Relaxed point defects in Y4O5Se (P-3m1)

Each is one defect in a periodic cell, named by the atoms that it adds and removes. Nearby atoms may have rearranged, and its site needn't be the most stable one. Unless it was free, the lattice is the bulk crystal's, which may come from another functional.

Se in place of one Y atom (O35Se8Y27, charge +1), loosely relaxed in r2SCAN:
70
Lattice="-7.4971 -6.4927 0 -9.3714 3.2464 0 0 0 -12.5903" pbc="T T T"
O -9.686 -3.124 -12.508
O -5.351 -3.043 -12.512
O -11.249 0.003 -12.55
O -9.328 2.911 -12.51
Y -7.498 -4.337 -11.336
Y -11.281 -4.297 -11.203
Y -9.461 -1.171 -11.205
Y -5.574 -1.071 -11.204
Y -1.758 -1.118 -11.203
Y -13.151 -0.965 -11.203
Y -7.509 2.112 -11.203
O -9.348 -5.403 -10.692
O -15.016 -2.154 -10.696
O -7.499 -2.196 -10.7
O -5.622 1.079 -10.558
O -11.374 -2.134 -10.548
O -3.659 -2.072 -10.545
O -9.335 0.954 -10.549
O -11.221 -4.308 -8.869
O -7.497 -4.334 -8.872
O -9.402 -1.201 -8.874
O -5.616 -1.116 -8.871
O -1.761 -1.056 -8.87
O -13.206 -1.002 -8.87
O -7.527 2.168 -8.87
Y -9.372 -5.405 -8.418
Y -15.005 -2.178 -8.419
Y -7.486 -2.174 -8.423
Y -11.349 -2.141 -8.354
Y -3.675 -2.093 -8.351
Y -9.345 0.976 -8.354
Y -5.623 1.079 -8.3
Se -13.113 -3.232 -6.31
Se -11.245 -0.009 -6.31
Se -7.522 -0.009 -6.313
Se -3.738 -0.013 -6.31
Se -7.497 -6.388 -6.217
Se -9.264 -3.306 -6.218
Se -5.728 -3.31 -6.218
Se -7.498 -4.336 -4.939
Y -11.235 -4.341 -4.253
Y -13.13 -1.09 -4.229
Y -9.356 -1.089 -4.221
Y -5.638 -1.084 -4.249
Y -1.871 -1.067 -4.229
Y -7.492 2.18 -4.249
O -9.339 -5.393 -3.69
O -15.012 -2.151 -3.685
O -11.244 -2.165 -3.722
O -7.496 -2.182 -3.674
O -3.746 -2.164 -3.724
O -9.371 1.077 -3.721
O -5.622 1.081 -3.727
O -11.251 -4.328 -2.024
O -13.129 -1.079 -1.974
O -9.371 -1.096 -1.965
O -5.612 -1.076 -2.018
O -1.864 -1.073 -1.976
O -7.495 2.155 -2.021
Y -9.429 -5.415 -1.425
Y -14.958 -2.213 -1.426
Y -11.26 -2.182 -1.407
Y -7.468 -2.107 -1.421
Y -3.75 -2.148 -1.409
Y -9.353 1.076 -1.405
Y -5.62 1.082 -1.415
O -7.496 -4.329 -1.13
O -13.145 -3.307 -0.054
O -7.432 0.006 -0.054
O -3.781 0.054 -0.05

Se in place of one Y atom (O35Se8Y27, charge -1), loosely relaxed in r2SCAN:
70
Lattice="-7.4971 -6.4927 0 -9.3714 3.2464 0 0 0 -12.5903" pbc="T T T"
O -11.272 0.041 -12.568
O -16.843 -3.233 -12.533
Y -11.225 -4.347 -11.179
Y -7.499 -4.348 -11.188
Y -13.106 -1.072 -11.176
Y -9.356 -1.061 -11.197
Y -5.662 -1.054 -11.188
Y -1.876 -1.075 -11.173
Y -7.52 2.2 -11.177
O -11.218 -2.173 -10.667
O -3.789 -2.139 -10.651
O -9.375 -5.415 -10.578
O -7.502 -2.166 -10.642
O -14.975 -2.146 -10.59
O -9.372 1.082 -10.618
O -5.636 1.103 -10.645
O -11.266 -4.325 -8.913
O -7.496 -4.322 -8.906
O -13.085 -1.064 -8.916
O -9.369 -1.069 -8.923
O -1.877 -1.084 -8.896
O -5.644 -1.05 -8.923
O -7.51 2.182 -8.897
Y -9.378 -5.39 -8.294
Y -11.227 -2.166 -8.309
Y -7.503 -2.175 -8.288
Y -3.773 -2.152 -8.305
Y -14.983 -2.127 -8.304
Y -9.377 1.08 -8.319
Y -5.638 1.098 -8.317
Se -9.384 -3.243 -6.352
Se -7.496 -6.471 -6.33
Se -13.15 -3.238 -6.321
Se -5.619 -3.227 -6.35
Se -11.227 0.026 -6.322
Se -7.505 0.018 -6.33
Se -3.744 0.022 -6.319
Y -11.295 -4.286 -4.34
Y -9.337 -1.157 -4.314
Y -5.631 -1.102 -4.309
Y -1.829 -1.068 -4.278
Y -13.104 -1.02 -4.347
Y -7.549 2.14 -4.279
Se -7.486 -5.177 -3.918
O -9.545 -5.399 -3.682
O -14.862 -2.153 -3.691
O -11.262 -2.149 -3.721
O -3.715 -2.135 -3.708
O -9.381 0.989 -3.705
O -5.654 1.076 -3.717
O -7.472 -1.923 -3.625
O -7.501 -4.426 -2.061
O -11.314 -4.304 -1.989
O -13.092 -1.054 -2.005
O -1.851 -1.08 -1.971
O -7.519 2.157 -1.988
O -9.408 -1.118 -1.895
O -5.563 -1.079 -1.908
Y -7.479 -2.179 -1.493
Y -9.462 -5.402 -1.388
Y -14.926 -2.164 -1.376
Y -11.273 -2.168 -1.436
Y -3.711 -2.169 -1.424
Y -9.373 1.06 -1.426
Y -5.653 1.079 -1.438
O -5.663 -3.354 -0.061
O -9.335 -3.393 -0.041
O -13.182 -3.185 -0.03
O -7.506 0.008 -0.009
O -3.687 0.074 0.001

Se in place of one Y atom (O35Se8Y27, charge -3), loosely relaxed in r2SCAN:
70
Lattice="-7.4971 -6.4927 0 -9.3714 3.2464 0 0 0 -12.5903" pbc="T T T"
O -9.337 2.939 -12.582
O -9.796 -3.082 -12.496
O -5.269 -2.995 -12.512
O -11.296 0.005 -12.523
Y -7.496 -4.298 -11.256
Y -11.243 -4.297 -11.2
Y -9.492 -1.146 -11.193
Y -5.568 -1.099 -11.203
Y -1.827 -1.098 -11.195
Y -13.14 -0.97 -11.172
Y -7.515 2.144 -11.239
O -9.331 -5.387 -10.681
O -15.019 -2.141 -10.718
O -7.512 -2.146 -10.737
O -5.614 1.073 -10.685
O -9.348 1.007 -10.606
O -11.364 -2.151 -10.525
O -3.702 -2.095 -10.512
O -7.457 2.163 -8.976
O -11.244 -4.359 -8.923
O -7.491 -4.298 -8.92
O -9.388 -1.153 -8.918
O -13.169 -1.053 -8.886
O -5.657 -1.081 -8.924
O -1.849 -1.077 -8.927
Y -9.358 1.055 -8.367
Y -5.623 1.073 -8.368
Y -9.337 -5.413 -8.329
Y -15.026 -2.156 -8.34
Y -11.272 -2.186 -8.284
Y -7.511 -2.188 -8.305
Y -3.76 -2.153 -8.272
Se -9.357 3.129 -6.547
Se -7.49 -0.007 -6.359
Se -13.16 -3.255 -6.348
Se -9.38 -3.285 -6.342
Se -5.636 -3.26 -6.334
Se -11.227 -0.002 -6.342
Se -3.738 0.023 -6.342
Y -7.588 2.182 -4.353
Y -11.284 -4.295 -4.342
Y -9.333 -1.181 -4.307
Y -5.622 -1.098 -4.321
Y -1.784 -1.053 -4.337
Y -13.12 -1.016 -4.338
O -3.699 -2.13 -3.764
O -9.367 0.967 -3.776
O -5.658 1.105 -3.778
O -9.593 -5.46 -3.654
Se -7.503 -5.265 -3.69
O -14.81 -2.198 -3.672
O -11.283 -2.155 -3.748
O -7.462 -1.925 -3.593
O -7.503 2.147 -2.058
O -11.272 -4.312 -2.015
O -9.437 -1.105 -1.953
O -1.834 -1.109 -2.017
O -13.149 -1.041 -2.004
O -5.527 -1.023 -2.001
Y -9.35 1.085 -1.47
Y -5.639 1.121 -1.489
Y -9.376 -5.435 -1.419
Y -15.016 -2.192 -1.43
Y -11.306 -2.173 -1.432
Y -3.71 -2.142 -1.439
Y -7.461 -2.006 -1.429
O -7.509 -4.17 -0.886
O -13.215 -3.259 -0.097
O -7.455 0.024 -0.125
O -3.612 0.018 -0.03

Se in place of one Y atom (O35Se8Y27, charge -5), loosely relaxed in r2SCAN:
70
Lattice="-7.4971 -6.4927 0 -9.3714 3.2464 0 0 0 -12.5903" pbc="T T T"
O -9.763 -3.001 -12.505
O -5.374 -2.964 -12.481
O -7.621 -0.114 -12.541
O -11.288 0.122 -12.489
O -9.424 2.914 -12.528
Y -11.272 -4.253 -11.272
Y -7.531 -4.315 -11.314
Y -7.588 2.1 -11.258
Y -9.467 -1.114 -11.208
Y -5.673 -1.079 -11.233
Y -1.862 -1.052 -11.206
Y -13.15 -0.915 -11.211
O -15.022 -2.154 -10.809
O -9.379 -5.345 -10.675
O -7.55 -2.202 -10.657
O -5.654 1.098 -10.7
O -11.388 -2.11 -10.551
O -3.755 -2.053 -10.535
O -9.397 1.038 -10.542
O -11.289 -4.32 -8.958
O -5.712 -1.043 -8.956
O -7.513 2.19 -8.988
O -7.514 -4.331 -8.943
O -9.42 -1.123 -8.913
O -13.213 -1.029 -8.943
O -1.884 -1.036 -8.925
Y -15.056 -2.143 -8.367
Y -5.661 1.101 -8.397
Y -9.385 -5.383 -8.327
Y -11.309 -2.155 -8.315
Y -7.546 -2.19 -8.315
Y -3.801 -2.112 -8.312
Y -9.41 1.081 -8.318
Se -9.397 3.196 -6.463
Se -13.217 -3.221 -6.398
Se -9.432 -3.249 -6.372
Se -5.623 -3.233 -6.448
Se -11.317 -0.001 -6.365
Se -7.502 0.026 -6.389
Se -3.81 0.042 -6.405
Y -9.337 -1.052 -4.36
Y -1.884 -1.035 -4.374
Y -11.398 -4.237 -4.302
Y -5.658 -1.208 -4.344
Y -13.203 -1.174 -4.207
Y -7.482 2.218 -4.237
Se -6.644 -4.912 -3.75
O -11.16 -2.037 -3.802
O -5.65 0.899 -3.838
O -9.385 1.088 -3.765
O -9.769 -5.55 -3.737
O -3.751 -2.189 -3.746
O -7.538 -1.874 -3.612
O -13.352 -3.153 -3.131
O -1.863 -1.109 -2.061
O -11.163 -4.319 -1.993
O -9.469 -1.089 -1.965
O -5.622 -1.005 -1.949
O -7.616 2.023 -1.873
O -13.144 -0.929 -1.843
Y -9.336 -5.454 -1.601
Y -5.601 1.221 -1.608
Y -11.352 -2.203 -1.525
Y -7.525 -2.063 -1.455
Y -14.879 -2.269 -1.379
Y -3.776 -2.048 -1.424
Y -9.469 1.03 -1.428
O -7.546 -4.256 -0.947
O -13.09 -3.317 -0.096
O -3.643 0.026 -0.065

Se in place of one Y atom (O35Se8Y27, charge -2, atomic moments summing to 0.7 μB), loosely relaxed in r2SCAN:
70
Lattice="-7.4971 -6.4927 0 -9.3714 3.2464 0 0 0 -12.5903" pbc="T T T"
O -9.759 -3.124 -12.516
O -5.285 -3.038 -12.513
O -11.288 0.011 -12.544
O -9.341 2.934 -12.546
Y -7.494 -4.317 -11.294
Y -11.252 -4.297 -11.197
Y -9.473 -1.149 -11.197
Y -5.57 -1.099 -11.201
Y -1.808 -1.09 -11.177
Y -13.128 -0.972 -11.17
Y -7.532 2.145 -11.215
O -7.507 -2.168 -10.753
O -9.337 -5.382 -10.682
O -15.014 -2.139 -10.71
O -5.635 1.079 -10.671
O -9.352 0.995 -10.579
O -11.344 -2.149 -10.537
O -3.688 -2.08 -10.517
O -11.254 -4.352 -8.922
O -7.493 -4.308 -8.937
O -9.379 -1.14 -8.915
O -5.655 -1.077 -8.928
O -13.161 -1.043 -8.891
O -1.812 -1.049 -8.888
O -7.497 2.184 -8.931
Y -5.635 1.079 -8.356
Y -9.355 -5.381 -8.338
Y -11.271 -2.178 -8.288
Y -7.504 -2.191 -8.317
Y -15.012 -2.128 -8.35
Y -3.752 -2.138 -8.272
Y -9.357 1.04 -8.343
Se -9.376 -3.261 -6.357
Se -7.494 -0.009 -6.351
Se -9.368 3.227 -6.395
Se -13.168 -3.247 -6.347
Se -5.634 -3.247 -6.348
Se -11.228 0.007 -6.337
Se -3.741 0.019 -6.337
Y -11.286 -4.292 -4.358
Y -13.115 -1.024 -4.352
Y -9.335 -1.178 -4.306
Y -5.63 -1.115 -4.318
Y -1.82 -1.082 -4.302
Y -7.553 2.137 -4.32
Se -7.494 -5.224 -3.854
O -11.278 -2.157 -3.752
O -9.372 0.978 -3.754
O -5.651 1.082 -3.763
O -9.548 -5.424 -3.691
O -14.842 -2.183 -3.703
O -3.709 -2.142 -3.749
O -7.469 -1.947 -3.596
O -11.282 -4.323 -2.034
O -13.14 -1.055 -2.022
O -9.433 -1.108 -1.954
O -1.844 -1.085 -2.012
O -5.535 -1.043 -1.987
O -7.504 2.156 -2.049
Y -5.64 1.099 -1.474
Y -9.437 -5.432 -1.405
Y -14.95 -2.205 -1.41
Y -11.292 -2.181 -1.437
Y -3.713 -2.161 -1.427
Y -7.469 -2.029 -1.439
Y -9.358 1.075 -1.445
O -7.498 -4.248 -1.024
O -13.204 -3.239 -0.094
O -7.477 0.022 -0.125
O -3.641 0.049 -0.035

Se in place of one Y atom (O35Se8Y27, charge -4, atomic moments summing to 0.7 μB), loosely relaxed in r2SCAN:
70
Lattice="-7.4971 -6.4927 0 -9.3714 3.2464 0 0 0 -12.5903" pbc="T T T"
O -9.706 -3.043 -12.516
O -7.617 -0.105 -12.539
O -11.307 0.09 -12.517
O -9.391 2.92 -12.522
O -5.374 -2.955 -12.439
Y -11.254 -4.258 -11.268
Y -7.504 -4.312 -11.349
Y -9.452 -1.121 -11.208
Y -5.67 -1.073 -11.212
Y -1.836 -1.039 -11.193
Y -13.149 -0.902 -11.201
Y -7.585 2.116 -11.241
O -15.014 -2.144 -10.765
O -9.36 -5.34 -10.684
O -7.544 -2.207 -10.659
O -5.649 1.116 -10.698
O -11.375 -2.117 -10.575
O -3.719 -2.021 -10.528
O -9.4 1.031 -10.541
O -11.272 -4.313 -8.963
O -7.53 2.196 -8.955
O -7.505 -4.332 -8.943
O -9.406 -1.106 -8.911
O -13.186 -1.008 -8.939
O -5.704 -1.038 -8.949
O -1.825 -1.001 -8.883
Y -15.027 -2.118 -8.393
Y -5.649 1.11 -8.396
Y -9.383 -5.348 -8.337
Y -7.534 -2.194 -8.322
Y -11.296 -2.145 -8.324
Y -3.776 -2.089 -8.305
Y -9.39 1.071 -8.32
Se -13.207 -3.228 -6.411
Se -9.417 -3.242 -6.361
Se -5.608 -3.206 -6.445
Se -11.29 0.022 -6.358
Se -7.497 0.01 -6.375
Se -3.8 0.059 -6.398
Se -7.498 -6.453 -6.325
Y -11.418 -4.228 -4.29
Y -13.206 -1.164 -4.255
Y -5.65 -1.207 -4.335
Y -9.335 -1.088 -4.34
Y -1.896 -1.043 -4.326
Y -7.477 2.132 -4.252
Se -6.827 -5.021 -3.9
O -11.193 -2.024 -3.79
O -5.64 0.893 -3.811
O -9.402 1.046 -3.755
O -9.835 -5.56 -3.698
O -3.756 -2.194 -3.741
O -7.519 -1.925 -3.604
O -13.442 -3.115 -3.191
O -11.217 -4.275 -1.976
O -9.47 -1.106 -1.958
O -1.866 -1.103 -2.032
O -5.621 -1.023 -1.933
O -13.21 -0.929 -1.895
O -7.614 1.974 -1.916
Y -9.389 -5.435 -1.577
Y -5.604 1.18 -1.575
Y -14.874 -2.342 -1.474
Y -11.372 -2.164 -1.514
Y -7.532 -2.067 -1.445
Y -3.777 -2.059 -1.411
Y -9.474 1.018 -1.424
O -7.479 -4.29 -1.058
O -13.169 -3.289 -0.12
O -3.634 0.069 -0.079

Y in place of one O atom (O34Se7Y29, charge +1, atomic moments summing to 1.8 μB), relaxed in r2SCAN:
70
Lattice="-7.4971 -6.4927 0 -9.3714 3.2464 0 0 0 -12.5903" pbc="T T T"
O -3.989 0.211 -12.57
O -9.532 -3.224 -12.505
O -13.111 -3.122 -12.524
O -11.133 -0.296 -12.509
Y -1.844 -1.103 -11.248
Y -5.636 -1.034 -11.186
Y -11.314 -4.318 -11.103
Y -7.472 -4.293 -11.119
Y -9.412 -1.193 -11.108
Y -13.047 -1.082 -11.123
Y -7.448 2.234 -11.118
O -9.363 -5.436 -10.705
O -3.718 -2.131 -10.689
O -9.335 1.073 -10.725
O -7.476 -2.172 -10.583
O -14.982 -2.109 -10.563
O -5.678 1.103 -10.533
O -11.267 -2.205 -10.449
O -7.518 -4.327 -8.861
O -9.36 -1.082 -8.855
O -5.612 -1.085 -8.886
O -1.844 -1.093 -8.921
O -13.115 -1.046 -8.855
O -7.525 2.201 -8.859
O -11.24 -4.377 -8.847
Y -9.366 -5.434 -8.321
Y -7.486 -2.161 -8.277
Y -14.99 -2.134 -8.272
Y -3.734 -2.142 -8.339
Y -9.366 1.082 -8.33
Y -5.652 1.081 -8.272
Y -11.248 -2.189 -8.239
Se -3.785 0.031 -6.351
Se -9.374 -3.254 -6.282
Se -16.843 -3.23 -6.31
Se -13.12 -3.241 -6.276
Se -5.593 -3.232 -6.284
Se -11.246 -0.048 -6.343
Se -7.52 -0.011 -6.293
Y -1.954 -1.133 -4.631
Y -7.509 -4.225 -4.365
Y -7.423 2.103 -4.36
Y -11.216 -4.335 -4.271
Y -13.127 -1.089 -4.275
Y -9.384 -1.052 -4.273
Y -5.59 -1.078 -4.307
O -11.247 -2.15 -3.738
O -7.458 -2.131 -3.729
O -3.654 -2.112 -3.691
O -5.601 1.065 -3.735
O -9.383 -5.552 -3.625
O -15.067 -2.201 -3.628
O -9.5 1.137 -3.616
Y -0.097 -0.054 -2.518
O -11.356 -4.266 -2.026
O -9.321 -1.215 -2.024
O -5.574 -1.089 -2.044
O -13.022 -0.982 -2.027
O -7.545 -4.328 -1.919
O -7.525 2.137 -1.915
Y -7.407 -2.193 -1.441
Y -11.235 -2.148 -1.401
Y -3.742 -2.113 -1.399
Y -5.672 1.058 -1.43
Y -14.774 -2.011 -1.263
O -1.795 -1.043 -1.216
Y -9.647 -5.216 -1.124
Y -9.295 0.746 -1.126
O -5.542 -3.205 -0.062
O -7.419 -0.14 -0.042

Y in place of one O atom (O34Se7Y29, charge +3), loosely relaxed in r2SCAN:
70
Lattice="-7.4971 -6.4927 0 -9.3714 3.2464 0 0 0 -12.5903" pbc="T T T"
O -13.215 -3.303 -12.564
O -5.472 -3.106 -12.571
O -9.262 2.992 -12.538
Y -7.499 -4.351 -11.515
Y -11.337 -4.25 -11.218
Y -9.441 -1.112 -11.217
Y -5.553 -1.058 -11.221
Y -1.686 -1.118 -11.212
Y -13.169 -0.97 -11.221
Y -7.508 2.151 -11.148
O -9.328 -5.353 -10.749
O -7.492 -2.267 -10.702
O -11.352 -2.11 -10.671
O -3.618 -2.07 -10.693
O -15.101 -2.085 -10.63
O -9.3 1.002 -10.56
O -5.636 1.085 -10.618
O -11.285 -4.282 -8.978
O -9.414 -1.107 -8.952
O -5.569 -1.053 -8.969
O -13.175 -0.971 -8.989
O -1.741 -0.998 -8.946
O -7.486 2.197 -8.88
Y -7.482 -2.008 -8.543
Y -9.474 -5.379 -8.443
Y -14.919 -2.157 -8.383
Y -11.355 -2.08 -8.437
Y -3.631 -2.049 -8.44
Y -9.336 1.061 -8.314
Y -5.611 1.104 -8.322
Se -9.856 -3.113 -6.455
Se -5.165 -3.118 -6.465
Se -13.199 -3.231 -6.315
Se -7.48 -0.095 -6.341
Se -3.711 0.046 -6.336
Se -11.21 0.051 -6.339
Se -9.371 3.236 -6.297
Y -7.518 -3.899 -6.046
Y -9.372 -1.093 -4.362
Y -5.604 -1.142 -4.368
Y -11.31 -4.341 -4.283
Y -13.074 -1.117 -4.27
Y -1.916 -1.106 -4.298
Y -7.483 2.104 -4.32
O -7.494 -2.534 -3.988
O -5.638 1.009 -3.764
O -9.405 1.094 -3.762
O -11.213 -2.161 -3.73
O -3.745 -2.202 -3.721
O -9.437 -5.41 -3.598
O -14.944 -2.209 -3.605
Y -7.494 -4.598 -3.397
O -5.702 -1.163 -2.128
O -9.248 -1.102 -2.121
O -11.355 -4.306 -2
O -1.912 -1.07 -1.966
O -7.491 2.102 -2.045
O -13.071 -1.112 -1.941
Y -5.674 0.996 -1.464
Y -9.395 1.08 -1.456
Y -3.793 -2.191 -1.447
Y -11.143 -2.13 -1.45
Y -9.686 -5.488 -1.269
O -7.506 -4.407 -1.349
Y -14.764 -2.363 -1.267
Y -7.482 -2.026 -1.269
O -7.433 -0.108 -0.058
O -11.08 -0.009 -0.051
O -3.888 0.032 -0.127
O -9.551 -3.135 -0.029

Y in place of one O atom (O34Se7Y29, charge +5), relaxed in r2SCAN:
70
Lattice="-7.4971 -6.4927 0 -9.3714 3.2464 0 0 0 -12.5903" pbc="T T T"
O -12.92 -3.421 -12.498
O -3.996 -0.082 -12.489
O -7.443 0.258 -12.489
O -11.248 0.01 -12.301
Y -7.495 -4.328 -11.347
Y -2.034 -1.231 -11.078
Y -12.911 -1.141 -11.083
Y -9.424 -0.866 -11.082
O -9.399 -5.464 -10.985
Y -11.346 -4.381 -11.003
O -14.93 -2.162 -10.998
O -7.533 -2.111 -10.998
Y -5.619 -0.965 -11.002
Y -7.399 2.103 -11.004
O -3.904 -2.262 -10.577
O -11.084 -2.246 -10.582
O -9.38 1.266 -10.576
O -5.622 1.084 -10.347
O -7.493 -4.327 -9.007
O -13.089 -1.15 -8.889
O -1.949 -1.076 -8.885
O -9.328 -1.022 -8.889
O -11.202 -4.365 -8.793
O -5.679 -1.099 -8.792
O -7.484 2.221 -8.793
Y -9.351 -5.425 -8.294
Y -7.52 -2.176 -8.291
Y -14.991 -2.14 -8.29
Y -11.22 -2.167 -8.238
Y -3.766 -2.186 -8.238
Y -9.382 1.105 -8.238
Y -5.624 1.082 -8.075
Se -9.458 -3.185 -6.356
Se -5.523 -3.203 -6.352
Se -9.379 3.139 -6.356
Se -13.13 -3.202 -6.195
Se -11.246 0 -6.217
Se -7.535 -0.033 -6.198
Se -3.704 -0.013 -6.197
Y -7.497 -4.329 -5.002
Y -11.202 -4.36 -4.241
Y -13.115 -1.114 -4.194
Y -9.345 -1.063 -4.192
Y -5.669 -1.103 -4.24
Y -1.904 -1.071 -4.196
Y -7.492 2.215 -4.239
O -5.623 1.081 -3.712
O -11.158 -2.198 -3.648
O -3.82 -2.225 -3.649
O -9.387 1.169 -3.649
O -9.052 -5.301 -3.505
O -7.56 -2.496 -3.501
O -15.247 -1.945 -3.501
Y -7.498 -4.33 -2.174
O -11.258 -4.412 -1.987
O -5.684 -1.033 -1.981
O -7.424 2.19 -1.983
O -12.95 -1.191 -1.864
O -2.053 -1.171 -1.873
O -9.362 -0.886 -1.858
Y -11.052 -2.264 -1.433
Y -3.924 -2.287 -1.434
Y -5.623 1.082 -1.424
Y -9.39 1.296 -1.433
Y -9.798 -5.682 -1.015
Y -14.548 -2.401 -1.016
Y -7.515 -1.661 -1.011
O -7.507 -6.041 -0.624
O -8.969 -3.474 -0.629
O -6.017 -3.484 -0.621

Y in place of one O atom (O34Se7Y29, charge -1), relaxed in r2SCAN:
70
Lattice="-7.4971 -6.4927 0 -9.3714 3.2464 0 0 0 -12.5903" pbc="T T T"
O -11.24 0 -12.569
Y -11.288 -4.269 -11.233
Y -13.079 -1.061 -11.226
Y -5.547 -1.074 -11.231
Y -1.879 -1.138 -11.23
Y -9.421 -1.049 -11.23
Y -7.521 2.101 -11.234
Y -7.497 -4.319 -10.964
O -9.457 -5.454 -10.756
O -7.493 -2.06 -10.753
O -14.923 -2.217 -10.749
O -5.62 1.081 -10.71
O -11.226 -2.155 -10.646
O -3.752 -2.193 -10.644
O -9.39 1.106 -10.642
O -7.445 2.062 -8.95
O -11.36 -4.315 -8.949
O -1.995 -1.175 -8.947
O -12.979 -1.139 -8.944
O -5.547 -0.985 -8.948
O -9.4 -0.927 -8.948
Y -9.596 -5.539 -8.511
Y -14.777 -2.296 -8.498
Y -7.504 -1.895 -8.511
Y -3.838 -2.271 -8.332
Y -11.117 -2.186 -8.337
Y -5.62 1.079 -8.282
Y -9.42 1.22 -8.342
Y -7.497 -4.316 -7.409
Se -13.106 -3.238 -6.27
Se -11.246 0.003 -6.278
Se -7.511 0.005 -6.268
Se -3.746 -0.016 -6.268
Se -9.486 -3.188 -6.154
Se -5.505 -3.193 -6.154
Se -9.368 3.131 -6.154
Y -11.243 -4.357 -4.236
Y -13.096 -1.095 -4.232
Y -9.369 -1.06 -4.238
Y -5.645 -1.072 -4.244
Y -1.892 -1.093 -4.237
Y -7.472 2.18 -4.244
Y -7.496 -4.329 -4.102
O -11.236 -2.186 -3.67
O -3.768 -2.165 -3.672
O -9.359 1.099 -3.676
O -5.621 1.078 -3.673
O -9.36 -5.425 -3.634
O -7.515 -2.17 -3.639
O -14.987 -2.147 -3.634
O -11.231 -4.367 -1.961
O -13.101 -1.089 -1.957
O -9.375 -1.067 -1.963
O -5.662 -1.081 -1.971
O -1.887 -1.096 -1.963
O -7.47 2.195 -1.975
O -7.498 -4.328 -1.889
Y -11.23 -2.194 -1.403
Y -3.781 -2.162 -1.405
Y -9.35 1.11 -1.407
Y -5.625 1.077 -1.394
Y -9.365 -5.438 -1.323
Y -14.977 -2.152 -1.324
Y -7.519 -2.156 -1.325
O -13.049 -3.249 -0.054
O -3.79 -0.079 -0.06
O -7.534 0.075 -0.063
O -9.375 3.144 -0.05
O -9.452 -3.19 -0.035
O -5.538 -3.204 -0.036

Y in place of one O atom (O34Se7Y29, charge -3, atomic moments summing to 1.6 μB), loosely relaxed in r2SCAN:
70
Lattice="-7.4971 -6.4927 0 -9.3714 3.2464 0 0 0 -12.5903" pbc="T T T"
O -11.209 0.001 -12.58
Y -11.281 -4.272 -11.213
Y -1.842 -1.155 -11.201
Y -13.08 -1.061 -11.225
Y -9.424 -1.056 -11.2
Y -5.528 -1.095 -11.21
Y -7.503 2.121 -11.228
Y -7.53 -4.313 -10.917
O -9.476 -5.482 -10.799
O -14.93 -2.184 -10.806
O -7.493 -2.058 -10.823
O -5.618 1.067 -10.763
O -11.248 -2.155 -10.677
O -3.715 -2.204 -10.661
O -9.341 1.1 -10.659
O -11.428 -4.268 -8.956
O -5.479 -1.059 -8.956
O -7.38 2.175 -8.971
O -1.893 -1.285 -8.936
O -12.97 -1.137 -8.947
O -9.52 -0.927 -8.94
Y -9.74 -5.635 -8.513
Y -14.794 -2.231 -8.488
Y -7.517 -1.757 -8.524
Y -3.794 -2.263 -8.331
Y -11.133 -2.208 -8.316
Y -5.65 1.015 -8.338
Y -9.304 1.204 -8.35
Y -7.534 -4.287 -7.536
Se -13.121 -3.248 -6.245
Se -11.241 0.004 -6.234
Se -7.51 0.022 -6.216
Se -3.778 -0.022 -6.221
Se -9.485 -3.192 -6.129
Se -5.531 -3.206 -6.126
Se -9.374 3.164 -6.145
Y -11.243 -4.355 -4.231
Y -13.102 -1.087 -4.229
Y -9.371 -1.069 -4.23
Y -5.646 -1.079 -4.24
Y -1.881 -1.086 -4.238
Y -7.48 2.188 -4.241
Y -7.493 -4.328 -4.135
O -3.76 -2.159 -3.655
O -9.358 1.091 -3.658
O -5.625 1.084 -3.658
O -9.361 -5.421 -3.62
O -11.246 -2.189 -3.65
O -7.518 -2.177 -3.622
O -14.989 -2.14 -3.612
O -11.231 -4.373 -1.952
O -9.375 -1.082 -1.962
O -5.667 -1.08 -1.98
O -1.876 -1.092 -1.965
O -7.468 2.205 -1.972
O -7.499 -4.329 -1.873
O -13.099 -1.086 -1.947
Y -11.23 -2.198 -1.388
Y -3.778 -2.148 -1.398
Y -9.342 1.102 -1.394
Y -5.631 1.071 -1.385
Y -9.362 -5.444 -1.308
Y -7.516 -2.157 -1.302
Y -14.978 -2.145 -1.31
O -13.056 -3.247 -0.068
O -5.497 -3.165 -0.063
O -3.797 -0.1 -0.089
O -7.536 0.084 -0.106
O -9.374 3.106 -0.061
O -9.481 -3.188 -0.041
